Relaxed point defects in Ta2V3C4 (C2/m)

Each is one defect in a periodic cell, named by the atoms that it adds and removes. Nearby atoms may have rearranged, and its site needn't be the most stable one. Unless it was free, the lattice is the bulk crystal's, which may come from another functional.

One interstitial F atom (C32FTa16V24), relaxed in r2SCAN with the lattice free:
73
Lattice="3.4824 6.0435 -6.468 -6.9649 0 12.9359 9.9064 0 -0.0059" pbc="T T T"
C 7.101 6.041 -5.829
V 10.643 6.041 -5.282
C 9.392 4.531 -4.574
C 4.433 6.041 -4.577
Ta 3.093 4.54 -3.939
Ta 8.049 6.041 -3.924
Ta 5.347 6.041 -2.551
Ta 5.361 3.043 -2.526
Ta 10.304 4.54 -2.537
C 8.922 3.05 -1.887
C 4.004 4.531 -1.901
C 8.963 6.041 -1.898
V 7.69 1.505 -1.157
V 2.76 2.999 -1.177
V 7.711 4.5 -1.216
V 2.753 6.041 -1.194
C 1.381 1.499 -0.628
C 6.318 3.025 -0.617
C 1.373 4.527 -0.625
C 6.296 6.041 -0.646
V 5.001 1.52 -0.007
V 0.004 3.019 -0.001
V 4.912 4.518 0
V 9.878 6.041 0.005
C 8.541 1.511 0.618
C 3.595 3.013 0.609
C 8.533 4.539 0.62
C 3.586 6.041 0.608
V 7.096 6.041 1.027
V 2.224 4.533 1.15
V 2.203 1.538 1.208
V 7.153 3.039 1.17
C 5.91 1.507 1.894
C 0.992 2.988 1.88
C 5.911 4.533 1.903
C 0.952 6.041 1.896
Ta -0.39 1.497 2.529
Ta 4.553 2.995 2.519
Ta -0.291 4.442 2.486
Ta 4.581 6.041 2.523
F -1.738 6.041 3.233
Ta 6.821 1.497 3.931
Ta 1.878 2.995 3.942
Ta 1.85 6.041 3.937
Ta 6.722 4.442 3.975
C 0.522 1.507 4.566
C 5.44 2.988 4.581
C 0.521 4.533 4.558
C 5.48 6.041 4.565
V 4.229 1.538 5.252
V -0.722 3.039 5.291
V 4.207 4.533 5.311
V -0.664 6.041 5.434
C -2.109 1.511 5.843
C -2.102 4.539 5.84
C 2.836 3.013 5.851
C 2.845 6.041 5.853
V 1.43 1.52 6.468
V -3.479 3.019 6.467
V 1.519 4.518 6.461
V -3.447 6.041 6.456
C 5.051 1.499 7.088
C 0.113 3.025 7.077
C 5.058 4.527 7.086
V -1.258 1.505 7.618
V 3.671 2.999 7.638
V -1.28 4.5 7.676
C -2.491 3.05 8.348
C 2.428 1.504 8.371
Ta -3.773 1.596 8.954
Ta 1.071 3.043 8.987
Ta 3.24 1.596 10.443
C -2.962 1.504 11.026
